Relaxed structures from a DFT study of one Ir atom on free-standing monolayer 1T-TiS2 with one S vacancy in the upper face

They can include metastable forms and reference structures, such as a clean host or a free molecule. Learned potentials proposed many of the starting structures, and made any amorphous part.

A slab (IrS31Ti16, net moment 3 μB), relaxed in r2SCAN+rVV10:
48
Lattice="13.645 0 0 -6.8225 11.8169 0 0 0 17" pbc="T T F"
S 0.219 2.068 6.843
S 5.036 10.616 6.751
S 3.524 2.01 7.125
S 10.011 1.978 7.067
S -5.08 10.863 7.075
S 6.752 1.989 7.248
S 5.14 4.835 7.162
S -1.724 4.91 7.184
S 8.519 4.876 7.235
S 1.76 4.958 7.192
S -3.421 7.835 7.181
S 6.792 7.804 7.158
S 0.02 7.877 7.229
S -1.683 10.831 7.206
S 1.655 10.873 7.237
S 3.435 7.927 7.308
Ti 12.027 0.959 7.665
Ti 6.826 9.849 8.269
Ti 1.858 1.095 8.354
Ti 0.042 3.986 8.495
Ti 5.109 6.653 8.47
Ti -3.43 9.851 8.549
Ti 3.376 3.939 8.646
Ti 10.224 3.879 8.595
Ti -1.703 6.871 8.585
Ti 8.542 6.877 8.626
Ti -0.066 9.81 8.649
Ti 3.423 10.04 8.604
Ti 8.468 0.937 8.673
Ti 5.157 0.978 8.695
Ti 6.848 3.859 8.712
Ti 1.764 6.974 8.676
S 12.063 2.577 9.718
Ir 12.165 0.18 9.806
S 3.267 0.005 9.941
S 1.648 2.862 9.926
S 8.44 8.936 9.877
S -0.022 5.831 9.984
S 3.449 5.924 10.035
S 10.233 5.861 10.002
S 6.764 5.963 10.013
S -1.763 8.838 10.012
S 1.728 8.885 10.035
S 5.098 2.941 10.081
S 8.559 2.984 10.075
S 5.326 9.686 10.094
S -0.083 11.767 10.092
S 3.068 11.798 10.249

A slab (IrS31Ti16, net moment 3 μB), relaxed in r2SCAN+rVV10:
48
Lattice="13.645 0 0 -6.8225 11.8169 0 0 0 17" pbc="T T F"
S 3.522 2.036 6.921
S 5.051 10.798 6.883
S 6.82 1.978 7.031
S 10.143 1.981 6.976
S -1.711 4.915 7.045
S 5.12 4.92 7.029
S 8.537 4.931 7.027
S 6.788 7.798 6.971
S -3.42 7.884 7.044
S -0.021 1.899 7.072
S 1.709 4.95 7.056
S -0.017 7.871 7.067
S 3.391 7.899 7.102
S -1.683 10.828 7.057
S 1.709 10.81 7.104
S -5.19 10.855 7.07
Ti 1.964 1.136 8.21
Ti 11.795 0.953 8.278
Ti 6.726 9.741 8.273
Ti -0.051 3.887 8.444
Ti -3.481 9.825 8.445
Ti 5.222 0.957 8.464
Ti 8.535 1 8.459
Ti 6.809 3.926 8.472
Ti 3.444 4.046 8.463
Ti 10.208 3.966 8.456
Ti -1.693 6.906 8.466
Ti 1.687 6.875 8.469
Ti 5.127 6.893 8.451
Ti 8.529 6.854 8.456
Ti -0.019 9.849 8.469
Ti 3.397 9.84 8.515
S 3.344 0.054 9.781
S 1.716 2.874 9.781
S 11.945 2.888 9.814
S 8.467 8.908 9.812
S 5.127 2.965 9.854
S 8.523 2.996 9.866
S -0.023 5.883 9.865
S 3.382 5.888 9.897
S 6.853 5.893 9.862
S 10.216 5.901 9.865
S -1.745 8.859 9.865
S 1.713 8.87 9.902
S -0.038 11.803 9.9
S 10.132 0.224 9.971
S 5.253 8.671 9.964
Ir 5.193 10.882 10.117

A slab (IrS31Ti16, net moment 3 μB), relaxed in r2SCAN+rVV10:
48
Lattice="13.645 0 0 -6.8225 11.8169 0 0 0 17" pbc="T T F"
Ir 6.82 9.853 6.528
S 10.088 2.064 7.449
S 3.552 2.064 7.452
S -1.72 4.959 7.549
S 6.821 7.754 7.517
S -0.002 1.934 7.585
S 6.819 2.002 7.575
S 5.135 4.94 7.576
S 8.503 4.94 7.573
S 1.717 4.958 7.551
S -3.42 7.901 7.606
S -0.002 7.898 7.572
S 3.418 7.901 7.604
S -1.7 10.833 7.609
S 1.695 10.832 7.607
S -5.147 10.864 7.687
S 5.142 10.865 7.685
Ti 1.971 1.212 8.765
Ti 11.669 1.215 8.762
Ti -0.004 3.935 8.933
Ti 5.203 1.007 9.023
Ti 8.436 1.007 9.019
Ti 3.46 4.037 8.993
Ti 6.823 3.952 9.046
Ti 10.18 4.04 8.99
Ti -1.678 6.884 8.964
Ti 1.67 6.886 8.959
Ti -0.002 9.869 8.995
Ti 5.023 6.817 9.055
Ti 8.619 6.814 9.055
Ti 6.822 9.498 9.062
Ti -3.35 9.822 9.057
Ti 3.346 9.824 9.052
S 3.317 0.059 10.326
S 10.322 0.059 10.322
S 1.695 2.929 10.33
S 11.944 2.93 10.33
S 5.111 2.974 10.422
S 8.528 2.974 10.421
S -0.001 5.898 10.377
S 6.819 5.923 10.411
S -1.693 8.858 10.423
S 1.687 8.859 10.421
S -3.348 5.917 10.453
S 3.344 5.918 10.451
S -5.105 8.865 10.472
S 5.099 8.866 10.47
S -0.002 11.803 10.456

A slab (IrS31Ti16, net moment 3 μB), relaxed in r2SCAN+rVV10:
48
Lattice="13.645 0 0 -6.8225 11.8169 0 0 0 17" pbc="T T F"
S 0.146 2.147 6.749
S 5.14 10.594 6.844
S 10.113 2.158 7.066
S 6.845 7.759 7.126
S -5.125 10.784 7.075
S 3.459 2.033 7.157
S 6.859 2.001 7.237
S -1.767 4.947 7.239
S 5.204 4.948 7.163
S 8.476 4.975 7.249
S 3.408 7.814 7.194
S -3.398 7.859 7.207
S 0.01 7.861 7.231
S -1.673 10.862 7.182
S 1.708 10.855 7.186
S 1.675 4.879 7.308
Ti 12.004 0.922 7.665
Ti 1.704 0.982 8.266
Ti 6.804 9.659 8.355
Ti 3.614 4.066 8.472
Ti 3.394 9.787 8.498
Ti -3.424 9.863 8.55
Ti 5.137 0.98 8.627
Ti 8.576 1.022 8.597
Ti -0.161 3.834 8.606
Ti 5.099 6.922 8.648
Ti 0.023 9.857 8.587
Ti 6.904 3.957 8.711
Ti 10.245 4.014 8.674
Ti 1.665 6.802 8.679
Ti 8.554 6.861 8.695
Ti -1.707 6.97 8.651
S 10.621 0.083 9.72
Ir 12.749 1.193 9.806
S 3.302 0.04 9.877
S 5.168 8.959 9.928
S 8.451 8.985 9.941
S 6.862 0.024 10.003
S 5.039 2.978 10.014
S -0.008 5.877 10.037
S 3.416 5.868 10.037
S -1.714 8.924 10.014
S 1.761 8.92 9.986
S 1.098 2.362 10.093
S 8.517 2.913 10.076
S 6.825 5.931 10.082
S -3.409 6.005 10.093
S -1.861 3.261 10.251

A slab (IrS31Ti16, net moment 1 μB), relaxed in r2SCAN+rVV10:
48
Lattice="13.645 0 0 -6.8225 11.8169 0 0 0 17" pbc="T T F"
S 10.098 2.101 6.906
S 4.96 10.636 6.916
S 3.674 2.139 6.994
S 1.562 10.782 7.042
S 6.818 2.056 7.055
S 5.201 5.012 7.126
S 8.476 5.071 7.101
S 3.332 7.774 7.134
S 0.067 1.936 7.224
S 1.687 4.885 7.216
S -0.075 7.81 7.213
S 6.824 7.872 7.185
S -1.787 10.796 7.216
S -1.656 4.848 7.297
S -3.449 7.959 7.305
S -5.281 11.001 7.583
Ti 11.628 0.868 8.078
Ti 8.44 0.989 8.42
Ti 10.002 4.062 8.361
Ti 3.267 9.806 8.408
Ti 2.255 1.278 8.484
Ti 3.485 4.101 8.537
Ti 6.573 9.745 8.549
Ti 5.306 1.023 8.553
Ti 6.775 3.982 8.59
Ti 1.671 6.894 8.6
Ti 5.077 6.871 8.62
Ti -0.041 9.827 8.56
Ti 0.064 3.833 8.731
Ti -1.72 6.805 8.662
Ti 8.501 7.038 8.719
Ti -3.348 9.86 8.789
Ir 0.106 0.427 9.207
S 3.394 11.805 9.741
S 8.602 2.954 9.874
S 3.536 0.123 10.049
S 1.935 3.023 10.04
S 5.223 2.989 9.983
S 10.184 5.818 9.994
S 6.776 5.924 10.024
S 3.384 5.959 10.037
S 1.675 8.87 9.96
S 4.981 8.936 9.988
S 0.079 11.805 9.96
S -1.214 2.191 10.094
S -0.036 5.843 10.068
S -1.694 8.854 10.092
S 8.413 8.926 10.078

A slab (IrS31Ti16, net moment 1 μB), relaxed in r2SCAN+rVV10:
48
Lattice="13.645 0 0 -6.8225 11.8169 0 0 0 17" pbc="T T F"
S 0.26 2.414 6.788
S 4.858 10.363 6.764
S 3.61 2.088 6.976
S 6.824 7.642 6.971
S -5.758 11.202 6.986
S 5.191 4.879 7.138
S -3.389 7.918 7.147
S 0.015 7.871 7.147
S -1.732 10.794 7.148
S 6.911 1.959 7.184
S 8.586 4.848 7.185
S -1.737 4.939 7.187
S 1.761 4.986 7.175
S 3.385 7.794 7.168
S 1.675 10.856 7.181
Ir 12.668 0.548 7.332
S 10.524 1.798 7.371
Ti 1.912 1.278 8.193
Ti 6.674 9.521 8.185
Ti 5.15 0.964 8.548
Ti -1.644 6.855 8.539
Ti 8.565 6.874 8.545
Ti 0.064 9.815 8.536
Ti 6.871 3.912 8.638
Ti 0.063 3.969 8.57
Ti 3.51 4.023 8.58
Ti 5.094 6.766 8.575
Ti 1.73 6.891 8.592
Ti -3.234 9.745 8.65
Ti 3.428 9.798 8.557
Ti 8.41 0.914 8.671
Ti 10.242 4.073 8.675
Ti 11.591 1.183 9.295
S 3.226 0.042 9.749
S 8.397 8.998 9.746
S 1.706 2.889 9.891
S 5.174 8.899 9.882
S 5.135 2.926 9.99
S 8.581 2.923 10.027
S 3.413 5.912 10.036
S 6.857 5.907 9.988
S -3.397 5.98 10.028
S 0.004 5.959 9.983
S 1.669 8.839 9.978
S -1.699 8.861 10.029
S -0.057 11.77 10.027
S -1.593 3.183 10.236
S 3.264 11.6 10.234

A slab (IrS31Ti16, net moment 1 μB), relaxed in r2SCAN+rVV10:
48
Lattice="13.645 0 0 -6.8225 11.8169 0 0 0 17" pbc="T T F"
S -0.04 1.986 6.62
S 10.131 2.02 6.721
S 1.54 10.857 6.664
S 3.431 2.002 6.757
S 6.741 1.97 6.793
S 5.086 4.772 6.792
S -1.738 4.904 6.824
S 1.705 4.89 6.846
S -0.03 7.817 6.842
S -5.099 10.786 6.806
S -1.755 10.8 6.803
S 8.496 4.917 6.891
S -3.448 7.814 6.896
S 3.474 7.857 6.944
S 5.165 10.693 6.959
S 6.762 7.926 7.09
Ti 1.689 0.981 8.018
Ti 11.797 0.974 7.976
Ti 3.102 9.996 8
Ti -0.041 3.882 8.135
Ti 5.11 6.541 8.138
Ti 5.057 0.933 8.248
Ti 8.393 1.033 8.196
Ti 10.179 3.93 8.206
Ti -0.129 9.805 8.226
Ti 3.313 3.817 8.293
Ti 6.825 3.83 8.319
Ti -1.703 6.84 8.276
Ti 1.701 6.888 8.26
Ti -3.354 9.797 8.297
Ti 7.07 9.911 8.346
Ti 8.532 6.859 8.377
S 3.343 11.791 9.49
S 11.978 2.814 9.642
S 0.002 5.825 9.633
S 3.423 5.861 9.648
S 1.736 8.896 9.592
S -3.469 11.813 9.613
S -0.044 11.789 9.622
S 1.628 2.838 9.69
S 5.064 2.882 9.677
S 8.552 2.897 9.672
S 10.258 5.814 9.703
S 6.745 5.859 9.709
S -1.683 8.804 9.708
Ir -0.01 0.997 9.764
S -5.023 8.796 9.77
S 6.312 10.788 10.38

A slab (IrS31Ti16, net moment 2 μB), relaxed in r2SCAN+rVV10:
48
Lattice="13.645 0 0 -6.8225 11.8169 0 0 0 17" pbc="T T F"
S -4.759 11.057 6.633
S 6.719 7.481 6.911
S 3.56 2.089 7.102
S -3.455 7.865 7.135
S -0.06 1.958 7.173
S -1.758 4.903 7.221
S 1.706 4.952 7.235
S 0.015 7.885 7.216
S -1.564 10.907 7.151
S 5.096 10.859 7.242
S 6.878 1.99 7.303
S 10.192 1.969 7.281
S 8.515 4.834 7.258
S 5.099 4.885 7.322
S 3.419 7.912 7.305
S 1.726 10.854 7.315
Ti 7.309 9.633 7.434
Ti 1.893 1.104 8.232
Ti -3.251 9.923 8.396
Ti 11.883 1.018 8.62
Ti -0.004 3.918 8.578
Ti 8.464 6.8 8.562
Ti -1.764 6.9 8.561
Ti 5.208 0.997 8.673
Ti 10.23 3.942 8.726
Ti 3.43 4.022 8.7
Ti 1.604 6.869 8.671
Ti 5.057 6.945 8.711
Ti 0.082 9.837 8.66
Ti 8.559 0.957 8.775
Ti 6.815 3.901 8.756
Ti 3.425 9.796 8.775
Ir 6.018 10.333 9.26
S 8.218 9.189 9.547
S 3.274 0.005 9.824
S 1.668 2.803 9.912
S -1.832 8.903 9.948
S -0.073 5.896 10.025
S 10.177 5.991 10.023
S -1.67 2.926 10.06
S 5.088 2.938 10.11
S 3.337 5.882 10.101
S 6.852 5.991 10.064
S 1.603 8.826 10.129
S -0.039 11.807 10.12
S 10.277 0.042 10.157
S 8.534 2.985 10.159
S 4.834 8.666 10.367

A slab (IrS31Ti16, net moment 3 μB), relaxed in r2SCAN+rVV10:
48
Lattice="13.645 0 0 -6.8225 11.8169 0 0 0 17" pbc="T T F"
S 3.543 2.101 6.91
S -4.964 10.636 6.925
S 9.967 2.148 6.975
S -1.566 10.784 7.043
S 6.825 2.058 7.06
S 8.446 5.017 7.135
S 5.17 5.073 7.107
S -3.338 7.774 7.136
S -0.072 1.932 7.211
S -1.689 4.887 7.204
S 0.075 7.812 7.204
S 6.823 7.875 7.194
S 1.784 10.796 7.206
S 1.656 4.847 7.291
S 3.451 7.955 7.3
S 5.281 10.991 7.571
Ti 2.01 0.87 8.084
Ti 5.203 0.99 8.425
Ti 11.388 1.271 8.447
Ti 3.642 4.062 8.363
Ti -3.266 9.81 8.412
Ti 10.164 4.099 8.533
Ti 8.336 1.016 8.551
Ti 6.872 3.982 8.599
Ti -1.674 6.897 8.591
Ti 8.563 6.879 8.631
Ti 7.067 9.747 8.561
Ti 0.034 9.824 8.559
Ti -0.07 3.84 8.715
Ti 1.715 6.81 8.653
Ti 5.137 7.038 8.73
Ti 3.337 9.866 8.775
Ir -0.119 0.426 9.203
S -3.4 11.806 9.747
S 5.036 2.957 9.878
S 10.112 0.127 10.034
S 8.421 2.988 9.983
S 11.702 3.012 10.019
S 3.451 5.821 9.994
S 6.863 5.927 10.031
S -3.392 5.955 10.035
S -4.984 8.932 9.995
S -1.681 8.868 9.963
S -0.086 11.806 9.961
S 1.199 2.191 10.09
S 0.027 5.841 10.058
S 1.688 8.855 10.086
S 5.224 8.933 10.076

A slab (IrS31Ti16, net moment 3 μB), relaxed in r2SCAN+rVV10:
48
Lattice="13.645 0 0 -6.8225 11.8169 0 0 0 17" pbc="T T F"
S 0.001 2.047 6.885
S 6.823 7.752 6.931
S 3.466 2.044 6.978
S 6.822 1.962 7.032
S 10.179 2.045 6.977
S 5.122 4.925 7.038
S 8.521 4.925 7.037
S -1.713 10.839 7.05
S 1.712 10.842 7.049
S -1.68 4.934 7.109
S 1.68 4.932 7.109
S -3.393 7.862 7.064
S 0.001 7.897 7.074
S 3.392 7.863 7.064
S -5.171 10.884 7.078
S 5.171 10.885 7.077
Ti 6.824 9.551 8.222
Ti 1.75 1.123 8.278
Ti 11.896 1.126 8.277
Ti 3.43 9.918 8.448
Ti 5.152 1.005 8.46
Ti 8.493 1 8.46
Ti 3.417 3.931 8.462
Ti 10.227 3.929 8.461
Ti 0.001 3.952 8.523
Ti 6.825 3.961 8.478
Ti 5.039 6.816 8.471
Ti 8.607 6.818 8.473
Ti -1.713 6.913 8.475
Ti 1.711 6.917 8.478
Ti 0 9.835 8.473
Ti -3.422 9.919 8.453
S 3.345 0.032 9.818
S 10.298 0.031 9.816
S 5.191 8.895 9.79
S 8.452 8.895 9.79
S 6.823 0.022 9.869
S 5.149 2.937 9.869
S 8.494 2.939 9.869
S -3.415 5.947 9.906
S 0 5.899 9.909
S 3.416 5.946 9.906
S 6.821 5.897 9.86
S -1.72 8.9 9.872
S 1.718 8.899 9.871
S 1.941 2.932 9.973
S 11.701 2.932 9.972
Ir -0.001 1.868 10.115

A slab (IrS31Ti16, net moment 3 μB), relaxed in r2SCAN+rVV10:
48
Lattice="13.645 0 0 -6.8225 11.8169 0 0 0 17" pbc="T T F"
Ir 6.821 9.806 6.565
S 3.554 2.075 7.431
S 10.089 2.077 7.427
S -1.727 4.968 7.533
S 1.725 4.967 7.535
S 6.821 7.682 7.491
S 0 7.907 7.542
S -0.002 1.955 7.562
S 6.822 2.017 7.565
S 5.136 4.931 7.562
S 8.503 4.931 7.559
S -3.43 7.909 7.583
S 3.428 7.908 7.583
S 1.692 10.849 7.571
S -5.14 10.896 7.631
S -1.694 10.851 7.572
S 5.141 10.896 7.637
Ti 1.972 1.224 8.732
Ti 11.668 1.229 8.73
Ti -0.003 3.953 8.913
Ti -1.689 6.903 8.937
Ti 1.677 6.905 8.936
Ti 5.2 1.003 9.001
Ti 8.439 1 8.995
Ti 6.822 3.937 9.035
Ti 3.471 4.063 8.989
Ti 10.167 4.067 8.985
Ti 5.073 6.836 9.036
Ti 8.565 6.838 9.036
Ti 6.822 9.539 9.016
Ti -3.359 9.845 9.001
Ti 3.357 9.841 8.999
Ti -0.004 9.867 8.966
S 3.32 0.067 10.294
S 10.319 0.067 10.291
S 1.695 2.933 10.305
S 11.944 2.934 10.305
S -0.003 5.915 10.349
S 5.114 2.976 10.409
S 8.526 2.976 10.405
S -3.351 5.926 10.421
S 3.348 5.925 10.421
S 6.819 5.928 10.422
S -5.114 8.884 10.431
S -1.701 8.876 10.385
S 1.696 8.875 10.385
S 5.109 8.882 10.43
S 0.001 11.806 10.435

A slab (IrS31Ti16, net moment 2 μB), relaxed in r2SCAN+rVV10:
48
Lattice="13.645 0 0 -6.8225 11.8169 0 0 0 17" pbc="T T F"
S 5.144 10.4 6.638
S 9.947 2.251 6.907
S 6.861 7.684 7.107
S 1.731 10.869 7.137
S 0.046 1.962 7.236
S 3.421 7.706 7.159
S -3.378 7.846 7.232
S 0.008 7.857 7.224
S -5.084 10.875 7.173
S -1.688 10.878 7.223
S 3.441 2.007 7.286
S 6.763 2.006 7.253
S -1.669 4.892 7.302
S 1.725 4.89 7.322
S 5.128 4.854 7.313
S 8.508 4.947 7.313
Ti 11.514 0.662 7.432
Ti 6.836 9.618 8.247
Ti 3.394 9.666 8.388
Ti 1.77 1.02 8.623
Ti 8.482 1.069 8.551
Ti -3.436 9.869 8.584
Ti 0.024 9.866 8.565
Ti 5.141 0.975 8.728
Ti 10.302 3.943 8.696
Ti 1.654 6.804 8.664
Ti 5.095 6.807 8.676
Ti 8.599 6.834 8.701
Ti -1.697 6.98 8.672
Ti -0.058 3.946 8.777
Ti 3.401 3.911 8.78
Ti 6.821 3.966 8.758
Ir 12.764 1.432 9.253
S 10.675 0.093 9.547
S 5.186 8.969 9.827
S 1.802 8.943 9.944
S 8.416 8.959 9.921
S 6.915 0.006 10.022
S -1.683 8.92 10.028
S 8.585 2.879 10.062
S 3.415 5.942 10.118
S 6.82 5.923 10.12
S -3.402 5.976 10.106
S 0.017 5.999 10.13
S -3.46 11.785 10.061
S 1.716 2.88 10.153
S 5.131 2.928 10.162
S -1.74 3.286 10.362

A slab (IrS31Ti16, net moment 2 μB), relaxed in r2SCAN+rVV10:
48
Lattice="13.645 0 0 -6.8225 11.8169 0 0 0 17" pbc="T T F"
S -0.015 1.999 7.02
S -5.106 10.818 7.014
S 5.074 10.817 7.016
S 3.424 1.978 7.088
S 6.814 1.967 7.118
S 10.195 1.979 7.098
S -1.732 4.921 7.101
S 1.692 4.926 7.093
S 5.108 4.918 7.107
S 8.515 4.914 7.115
S 6.812 7.845 7.084
S -3.423 7.866 7.095
S -0.014 7.876 7.111
S 3.393 7.872 7.092
S -1.71 10.834 7.097
S 1.685 10.841 7.101
Ti 1.586 0.92 8.485
Ti 12.022 0.923 8.477
Ti 5.059 0.994 8.505
Ti 8.547 0.978 8.519
Ti -0.003 3.922 8.488
Ti 3.389 3.905 8.497
Ti 6.812 3.928 8.489
Ti 10.234 3.9 8.514
Ti -1.735 6.879 8.522
Ti 1.696 6.881 8.522
Ti 5.12 6.905 8.496
Ti 8.474 6.915 8.499
Ti -3.435 9.843 8.473
Ti 3.409 9.833 8.486
Ti -0.016 9.851 8.52
Ti 6.805 9.962 8.474
S 6.801 0.001 9.914
S 1.672 2.938 9.899
S 5.09 2.95 9.924
S 11.948 2.931 9.907
S 8.51 2.956 9.931
S -0.016 5.902 9.912
S 3.403 5.904 9.904
S 6.805 5.92 9.922
S 10.212 5.91 9.912
S -1.735 8.869 9.91
S 1.695 8.865 9.91
S 5.106 8.887 9.894
S 8.505 8.896 9.9
S -3.459 11.802 9.904
S 3.427 11.805 9.908
Ir 6.803 11.809 9.986

A slab (IrS31Ti16, net moment 2 μB), relaxed in r2SCAN+rVV10:
48
Lattice="13.645 0 0 -6.8225 11.8169 0 0 0 17" pbc="T T F"
S -0.02 2.236 6.934
S -4.907 10.707 6.932
S 4.871 10.709 6.934
Ir 13.629 0.003 6.98
S 3.543 2.059 7.035
S 10.07 2.06 7.039
S 6.806 7.713 7.036
S 6.806 1.999 7.218
S 5.121 4.916 7.214
S 8.49 4.918 7.218
S -1.77 4.994 7.2
S 1.727 4.995 7.195
S -3.395 7.814 7.198
S 3.357 7.815 7.195
S -0.02 7.886 7.234
S -1.646 10.845 7.198
S 1.609 10.846 7.199
Ti 1.915 1.13 8.283
Ti 11.69 1.124 8.287
Ti 6.796 9.586 8.286
Ti -0.014 3.957 8.511
Ti -3.424 9.85 8.515
Ti 3.386 9.847 8.509
Ti 5.158 0.964 8.621
Ti 8.443 0.963 8.617
Ti 3.411 4.014 8.613
Ti 10.211 4.019 8.617
Ti 5.045 6.85 8.614
Ti 8.558 6.857 8.621
Ti 6.812 3.939 8.717
Ti -1.705 6.919 8.659
Ti 1.661 6.913 8.656
Ti -0.02 9.827 8.659
S 3.285 0.052 9.871
S 10.312 0.05 9.871
S 1.668 2.859 9.868
S 11.93 2.856 9.871
S 5.175 8.934 9.869
S 8.416 8.942 9.871
S 5.071 2.953 10.03
S 8.523 2.952 10.031
S -0.022 5.87 10.031
S 6.798 5.942 10.03
S -1.77 8.896 10.034
S 1.724 8.894 10.031
S 6.8 0.026 10.068
S 3.402 5.909 10.064
S 10.196 5.908 10.068

A slab (IrS31Ti16, net moment 3 μB), relaxed in r2SCAN+rVV10:
48
Lattice="13.645 0 0 -6.8225 11.8169 0 0 0 17" pbc="T T F"
S 5.065 10.9 6.641
S -1.779 4.999 6.724
S -5.001 10.891 6.743
S 10.176 2.017 6.785
S 8.506 5.014 6.808
S 5.224 5.096 6.826
S -3.369 7.928 6.805
S 0.03 7.901 6.847
S 6.804 7.864 6.764
S -1.648 10.905 6.835
S 1.689 10.884 6.779
S 6.794 2.053 6.854
S 3.442 7.915 6.886
S 0.074 1.978 6.964
S 1.739 4.875 7.007
S 3.334 2.066 7.084
Ti 6.859 9.953 7.927
Ti -0.293 4.032 8.089
Ti 3.336 9.911 8.137
Ti 11.925 0.933 8.203
Ti 8.581 1.056 8.198
Ti 10.133 3.984 8.21
Ti 3.718 4.166 8.177
Ti -1.718 7 8.241
Ti 8.568 6.975 8.245
Ti 0.015 9.896 8.228
Ti 1.773 0.836 8.321
Ti 5.211 1.025 8.304
Ti 6.915 4.002 8.293
Ti 1.701 6.882 8.283
Ti -3.359 9.879 8.27
Ti 5.219 7.101 8.354
S 10.159 0.042 9.647
S 11.885 3.012 9.581
S -0.026 5.871 9.625
S -3.42 5.967 9.627
S 1.744 8.926 9.631
S -5.122 8.962 9.562
S 5.234 9.192 9.649
S 6.851 0.021 9.667
S 8.548 2.979 9.684
S 5.133 3.051 9.696
S 3.476 5.977 9.685
S 6.871 6.024 9.69
S -1.656 8.876 9.668
S -3.282 11.754 9.689
Ir 6.321 11.4 9.788
S 0.815 1.285 10.359

A slab (IrS31Ti16, net moment 2 μB), relaxed in r2SCAN+rVV10:
48
Lattice="13.645 0 0 -6.8225 11.8169 0 0 0 17" pbc="T T F"
S 3.529 2.024 6.994
S 10.083 2.053 7.017
S 6.826 7.686 7.025
S 0.031 1.975 7.052
S 6.818 1.969 7.113
S -1.696 4.94 7.053
S 5.13 4.901 7.122
S 8.525 4.906 7.07
S 1.755 4.952 7.08
S -3.39 7.855 7.065
S 0.025 7.88 7.083
S -5.083 10.831 7.056
S -1.644 10.835 7.086
S 1.72 10.833 7.143
S 3.426 7.871 7.151
S 5.166 10.847 7.287
Ti 1.953 1.115 8.261
Ti 11.824 1.289 8.309
Ti 7.035 9.578 8.321
Ti 0.014 3.982 8.437
Ti -1.683 6.896 8.45
Ti 3.46 4.029 8.548
Ti 10.189 4.011 8.502
Ti 8.592 6.8 8.509
Ti 1.683 6.874 8.509
Ti -3.356 9.841 8.452
Ti -0.024 9.826 8.521
Ti 3.283 9.771 8.525
Ti 5.238 0.971 8.55
Ti 8.549 1.005 8.578
Ti 6.814 3.915 8.555
Ti 5.162 6.882 8.581
Ir 5.37 10.969 9.563
S 3.34 0.028 9.833
S 1.704 2.869 9.823
S 5.123 2.95 9.942
S -1.681 2.999 9.873
S 8.541 3.014 9.948
S -3.382 5.919 9.928
S -0.011 5.896 9.902
S 6.881 5.877 9.948
S -5.058 8.849 9.879
S -1.713 8.856 9.909
S 10.163 0.181 10.005
S 3.381 5.881 9.961
S 5.246 8.698 10.006
S 1.686 8.843 9.97
S -0.031 11.797 9.969

A slab (IrS31Ti16, net moment 3 μB), relaxed in r2SCAN+rVV10:
48
Lattice="13.645 0 0 -6.8225 11.8169 0 0 0 17" pbc="T T F"
S 0.067 2.062 6.976
S 10.043 2.059 6.978
S 6.801 7.673 6.979
S -5.008 10.844 6.981
S 8.457 4.886 7.077
S -1.7 4.962 7.06
S 1.743 4.959 7.143
S -3.38 7.867 7.061
S 0.074 7.924 7.143
S -1.657 10.848 7.143
S 3.375 1.95 7.191
S 6.787 1.95 7.195
S 5.081 4.904 7.193
S 3.439 7.916 7.208
S 1.752 10.844 7.21
S 5.183 10.871 7.26
Ti 11.883 1.323 8.169
Ti 7.08 9.627 8.178
Ti -1.676 6.913 8.428
Ti 0.048 4.02 8.5
Ti 10.196 4.003 8.452
Ti 8.568 6.827 8.457
Ti -3.324 9.853 8.499
Ti 1.39 0.806 8.641
Ti 5.027 1.005 8.559
Ti 8.512 0.977 8.615
Ti 3.38 3.864 8.562
Ti 6.782 3.909 8.579
Ti 1.751 6.929 8.591
Ti 5.107 6.874 8.609
Ti 0.042 9.879 8.593
Ti 3.466 9.878 8.689
Ir 6.214 11.474 9.507
S 11.909 2.978 9.821
S 8.535 8.827 9.824
S 10.338 0.105 9.947
S 1.598 2.893 9.928
S 8.548 2.996 9.942
S -3.391 5.922 9.877
S -0.022 5.916 9.921
S 6.864 5.907 9.941
S -1.712 8.847 9.922
S 5.26 8.904 9.946
S -3.522 11.759 9.928
S 6.819 0.011 9.988
S 5.075 2.93 10.004
S 3.418 5.902 9.986
S 1.716 8.869 10.024

A slab (IrS31Ti16, net moment 2 μB), relaxed in r2SCAN+rVV10:
48
Lattice="13.645 0 0 -6.8225 11.8169 0 0 0 17" pbc="T T F"
S 0.347 2.303 6.833
S 5.002 10.36 6.826
S -5.043 10.789 7.021
S 3.595 2.054 7.113
S 6.844 7.675 7.112
S 1.769 4.966 7.246
S -3.412 7.827 7.207
S 3.408 7.799 7.245
S -0.004 7.882 7.215
S -1.662 10.861 7.207
S 6.835 2.01 7.321
S -1.756 4.923 7.268
S 5.146 4.906 7.306
S 8.5 4.895 7.322
S 1.681 10.878 7.266
Ir 12.99 0.374 7.44
S 10.161 2.013 7.36
Ti 1.851 1.094 8.261
Ti 6.803 9.664 8.26
Ti -3.426 9.858 8.523
Ti 0.036 3.962 8.592
Ti -1.703 6.928 8.634
Ti 1.685 6.906 8.642
Ti -0.022 9.828 8.633
Ti 3.416 9.812 8.586
Ti 5.11 0.959 8.696
Ti 8.393 0.964 8.735
Ti 3.451 3.982 8.702
Ti 10.189 4.068 8.737
Ti 5.095 6.839 8.7
Ti 8.544 6.91 8.698
Ti 6.835 3.933 8.82
Ti 11.552 1.21 8.971
S 3.279 0.028 9.909
S 1.662 2.808 9.925
S 5.221 8.973 9.923
S 8.437 8.966 9.908
S 0.012 5.917 10.023
S -1.751 8.89 10.017
S 1.705 8.852 10.02
S 5.065 2.936 10.132
S 3.406 5.913 10.108
S -3.409 5.976 10.132
S 6.814 5.962 10.132
S -0.057 11.784 10.13
S 8.506 2.967 10.174
S -1.638 3.098 10.16
S 3.321 11.687 10.158
